Relaxed surfaces of Ag2CdSnSeS3 (Cm)

Miller indices refer to the conventional cell with roughly a = 8.4 Å, b = 8.3 Å, c = 7.3 Å, beta = 124.6°. A slab's termination, or an adsorbate's site, needn't be the most stable one. Unless it was free, the lattice is the bulk crystal's, which may come from another functional.

A (31-1) slab (10 Ag, 5 Cd, 15 S, 5 Se and 5 Sn atoms), relaxed in r2SCAN+rVV10 with the first 14 atoms held:
40
Lattice="7.2373 0 0 0.4315 10.8571 0 0 0 26.7286" pbc="T T F"
Ag 5.999 3.214 11.152
S 5.072 7.653 11.581
Sn 7.366 6.941 11.915
Se 5.954 0.788 12.276
Ag 1.64 10.711 12.525
S 7.234 4.684 12.794
Cd 2.368 3.815 13.175
S 1.277 8.406 13.456
Ag 3.717 7.86 13.69
S 2.359 1.442 14.119
Sn 4.653 0.73 14.453
Se 3.672 5.435 14.814
Ag 6.164 4.5 15.063
S 4.952 9.331 15.332
Se 3.991 3.151 7.35
S 4.572 5.309 7.628
S 6.09 9.819 8.119
Ag 5.686 1.363 8.167
Cd 6.795 5.383 8.748
S 0.226 2.974 9.018
Ag 0.948 10.203 9.176
Sn 2.555 2.502 9.486
Se 1.262 7.118 9.645
Ag 3.827 6.246 9.906
S 2.456 0.205 10.275
Cd 5.291 9.973 10.443
S 3.631 3.955 11.049
Cd 7.391 8.614 15.688
S 5.828 2.176 15.999
Ag 1.147 1.702 16.35
S 7.444 6.151 16.507
Sn 2.478 5.389 17.068
Se 1.332 10.126 17.443
Ag 3.834 9.13 17.761
Cd 4.178 1.854 17.863
Ag 5.686 6.682 18.019
S 2.129 3.234 18.094
S 3.433 6.8 18.75
Sn 6.782 9.19 19.163
S 4.943 10.798 19.358

A (130) slab (10 Ag, 5 Cd, 15 S, 5 Se and 5 Sn atoms), relaxed in r2SCAN+rVV10 with the first 14 atoms held:
40
Lattice="7.2516 0 0 -0.3333 10.9693 0 0 0 26.5196" pbc="T T F"
Se 1.104 4.033 11.281
Ag 6.907 10.259 11.396
S 2.351 0.094 11.798
Sn 0.939 6.386 12.214
S 3.202 7.175 12.527
Ag 2.295 2.326 12.958
S 4.657 3.188 13.217
Cd 3.214 9.547 13.469
Se 5.716 10.351 13.788
Ag 4.601 5.607 13.903
S 6.963 6.412 14.305
Sn 5.885 1.734 14.721
S 0.896 2.524 15.035
Ag 6.907 8.644 15.465
S 1.002 5.577 7.288
Sn 6.432 3.958 7.574
S 2.52 1.548 7.981
Se 3.498 8.845 8.48
Ag 0.27 1.418 8.705
Ag 2.307 3.962 8.772
Cd 1.335 7.458 8.827
S 4.731 4.838 9.223
Sn 3.485 0.108 9.638
S 5.733 0.925 10.192
Ag 4.432 7.143 10.278
S 6.956 7.823 10.697
Cd 5.774 3.401 10.99
S 1.921 9.734 15.561
Cd 0.654 4.83 16.165
Se 3.168 5.911 16.24
Ag 2.356 1.122 16.597
S 4.815 1.875 16.885
Sn 3.053 8.3 17.117
Ag 5.113 5.05 17.513
S 5.376 8.777 17.602
Cd 6.42 0.211 17.817
Ag -0.103 7.135 18.4
S -0.03 4.723 18.526
Se 1.478 0.09 18.993
S 1.615 8.849 19.101

A (31-2) slab (10 Ag, 5 Cd, 15 S, 5 Se and 5 Sn atoms), relaxed in r2SCAN+rVV10 with the first 16 atoms held:
40
Lattice="7.2373 0 0 -0.4718 10.8823 0 0 0 27.942" pbc="T T F"
Ag 1.209 3.229 11.561
Se 5.954 2.387 12.037
Cd 6.892 7.066 12.264
S 4.521 6.179 12.601
Ag 5.527 10.75 12.931
S 3.087 10.196 13.146
Sn 4.653 3.951 13.551
S 2.359 3.209 13.811
Ag 3.451 7.898 14.093
Se 0.959 7.056 14.569
Cd 2.368 0.853 14.796
S 6.763 10.848 15.133
Ag 1.003 4.537 15.463
S 5.8 3.983 15.678
Sn -0.343 8.62 16.083
S 4.6 7.878 16.343
S 6.867 6.94 7.261
Sn 6.895 4.581 8.31
S 4.377 4.588 8.56
Cd 1.609 7.312 8.581
Ag 6.09 8.215 9.183
Se 3.45 8.811 9.486
S 2.048 1.426 9.943
Cd 4.136 2.745 10.136
Ag 3.424 5.999 10.355
S 0.806 5.542 10.568
Sn 1.94 10.201 11.022
S -0.376 9.408 11.221
Ag 6.61 1.798 16.873
Se 3.983 0.859 16.961
Cd 4.62 5.575 17.243
Ag 2.752 9.265 17.419
S 2.257 4.739 17.58
S 0.603 8.41 18.277
Sn 2.751 2.54 18.443
Ag 0.265 5.944 18.565
S 0.723 1.439 19.021
Ag 6.668 3.397 19.355
Se 5.142 5.311 19.874
S 4.184 3.238 20.365

A (31-2) slab (14 Ag, 7 Cd, 21 S, 7 Se and 7 Sn atoms), relaxed in r2SCAN+rVV10 with the first 16 atoms held:
56
Lattice="7.2373 0 0 -0.4718 10.8823 0 0 0 33.0063" pbc="T T F"
Ag 3.451 7.898 14.093
Se 0.959 7.056 14.569
Cd 2.368 0.853 14.796
S 6.763 10.848 15.133
Ag 1.003 4.537 15.463
S 5.8 3.983 15.678
Sn -0.343 8.62 16.083
S 4.6 7.878 16.343
Ag 6.164 1.685 16.625
Se 3.672 0.843 17.101
Cd 4.61 5.522 17.329
S 2.239 4.635 17.665
Ag 3.245 9.206 17.995
S 0.805 8.652 18.21
Sn 2.371 2.407 18.615
S 0.077 1.665 18.875
S -0.108 6.878 7.277
Sn 6.668 4.589 8.254
S 4.071 4.837 8.506
Cd 1.959 6.757 8.663
Ag 6.283 8.193 9.133
Se 3.498 8.808 9.354
S 2.006 1.317 9.854
Cd 3.876 2.936 10.079
Ag 4.187 6.412 10.426
S 0.731 5.334 10.491
Sn 2.021 10.128 10.984
S -0.272 9.297 11.246
Ag 1.21 3.079 11.487
Se 5.79 2.404 11.863
Cd -0.187 6.905 12.205
S 4.63 6.174 12.773
Ag 5.619 10.746 12.842
S 3.135 10.219 13.134
Sn 4.64 3.886 13.571
S 2.314 3.192 13.78
Ag 1.107 6.311 19.148
Se 5.826 5.572 19.639
Cd -0.262 10.215 19.916
S 4.564 9.404 20.222
Ag 5.774 2.986 20.34
S 3.42 2.393 20.801
Sn 4.57 7.175 21.189
S 2.211 6.599 21.416
Ag 4.378 0.233 22.016
Se 1.254 10.28 22.123
Cd 2.259 4.223 22.15
S -0.074 3.274 22.449
Ag 0.339 7.905 22.626
S 5.475 6.931 23.391
Sn 0.459 1.164 23.485
Ag 5.254 4.449 23.568
S 5.711 0.046 24.177
Ag 4.34 1.967 24.407
Se 2.866 3.974 24.781
S 1.862 1.95 25.382

A (11-1) slab (12 Ag, 6 Cd, 18 S, 6 Se and 6 Sn atoms), relaxed in r2SCAN+rVV10 with the first 22 atoms held:
48
Lattice="7.2373 0 0 -2.7539 10.6232 0 0 0 29.9634" pbc="T T F"
S 3.559 1.624 11.671
S -1.437 6.936 11.671
Cd 2.368 3.764 12.388
Cd 4.61 9.076 12.388
S -0.003 3.145 13.106
S 2.239 8.456 13.106
Ag 3.923 0.056 13.599
Ag -1.073 5.368 13.599
Se 3.672 4.854 14.419
Se -1.323 10.166 14.419
Sn 0.129 1.64 15.004
Sn 2.371 6.951 15.004
S 5.072 1.111 15.586
S 0.077 6.423 15.586
Ag 3.717 3.066 16.405
Ag -1.279 8.378 16.405
S 1.277 2.681 16.858
S 3.518 7.993 16.858
Cd 0.086 4.822 17.576
Cd 2.328 10.133 17.576
S 4.952 4.202 18.294
S -0.043 9.513 18.294
S 2.124 2.175 7.814
S 4.399 7.092 7.871
Cd -0.719 8.019 8.472
Se 5.658 3.72 8.896
Ag 3.867 9.144 9.032
Se 1.184 9.483 9.055
Ag 0.945 3.88 9.163
Sn 2.389 0.886 9.7
Sn 4.535 5.679 9.922
S 0.157 0.199 10.542
S 2.2 5.511 10.553
Ag 0.901 7.707 11.036
Ag 5.979 2.329 11.059
Ag 1.962 1.305 18.827
Ag 3.872 6.453 18.874
Se 6.585 0.595 19.443
Se 1.304 5.956 19.605
Sn 5.075 2.536 20.107
Sn 0.15 8.2 20.315
S 4.978 7.792 20.779
Ag 1.338 3.656 20.863
S 2.982 1.896 21.011
Ag 2.903 9.612 21.129
Cd 5.625 5.612 21.435
S 6.303 3.431 22.032
S 1.102 8.709 22.378

A (110) slab (12 Ag, 6 Cd, 18 S, 6 Se and 6 Sn atoms), relaxed in r2SCAN+rVV10 with the first 22 atoms held:
48
Lattice="7.2373 0 0 2.6732 10.5888 0 0 0 30.014" pbc="T T F"
S 2.279 1.086 11.654
S 7.234 6.381 11.654
Cd 4.65 0.506 12.405
Cd 2.368 5.8 12.405
Se 5.954 2.713 13.067
Se 3.672 8.007 13.067
Ag 1.209 2.012 13.734
Ag 6.164 7.307 13.734
S 2.359 4.17 14.371
S 7.314 9.465 14.371
Sn 4.653 3.705 15.005
Sn 2.371 9 15.005
S 0.845 0.436 15.655
S 5.8 5.731 15.655
Ag 3.285 0.069 16.123
Ag 8.241 5.363 16.123
S 4.521 2.147 16.859
S 2.239 7.441 16.859
Cd 6.892 1.566 17.609
Cd 4.61 6.861 17.609
Se 0.959 3.774 18.272
Se 5.914 9.068 18.272
Se 8.466 7.357 7.524
Se 3.71 1.939 7.821
Cd 5.555 10.281 8.4
S 7.509 3.295 8.896
Ag 2.952 6.27 8.93
Ag 5.986 1.44 9.213
S 5.006 8.113 9.186
Sn 7.426 7.807 9.708
Sn 2.373 2.774 9.867
S 8.463 9.922 10.482
S 3.719 4.674 10.558
Ag 6.238 4.144 10.837
Ag 3.723 9.568 10.869
Ag 3.44 2.969 19.009
Ag 8.375 8.18 19.047
S 4.679 5.19 19.522
S 9.416 10.485 19.506
Sn 4.525 10.328 20.108
Sn 6.922 4.465 20.335
Ag 5.39 1.517 20.89
Ag 3.568 6.849 20.91
S 2.958 1.601 21.031
S 8.278 6.481 20.971
Cd 6.387 7.847 21.389
S 4.355 8.86 22.098
S 6.672 3.163 22.212

A (010) slab (10 Ag, 5 Cd, 15 S, 5 Se and 5 Sn atoms), relaxed in r2SCAN+rVV10:
40
Lattice="7.2516 0 0 -2.6394 6.7972 0 0 0 34.4515" pbc="T T F"
S 4.889 4.509 7.053
Ag 2.732 4.229 7.891
Se 6.009 0.941 8.67
Sn 5.76 3.484 8.966
S 0.819 4.311 9.257
Cd 1.22 6.769 9.677
Ag 4.301 6.728 10.899
Ag 2.366 3.293 11.001
S 4.7 4.216 11.057
S 2.191 0.792 11.336
S 5.777 0.795 13.044
Sn 3.485 0 13.249
Cd 5.851 3.356 13.158
Se 1.085 4.273 13.187
Ag 4.49 6.724 14.976
S 2.271 0.812 15.165
S 4.669 4.202 15.272
Ag 2.309 3.33 15.359
Se 6.015 0.863 17.226
Sn 5.865 3.405 17.226
S 0.884 4.236 17.226
Cd 0.877 6.781 17.226
Ag 2.309 3.33 19.093
S 4.669 4.202 19.179
S 2.271 0.812 19.286
Ag 4.49 6.724 19.476
Sn 3.485 0 21.202
Cd 5.851 3.356 21.294
Se 1.085 4.273 21.264
S 5.777 0.795 21.407
S 2.191 0.792 23.116
S 4.7 4.216 23.394
Ag 2.366 3.293 23.45
Ag 4.301 6.728 23.552
Cd 1.22 6.769 24.775
S 0.819 4.311 25.194
Sn 5.76 3.484 25.486
Se 6.009 0.941 25.781
Ag 2.732 4.229 26.56
S 4.889 4.509 27.398
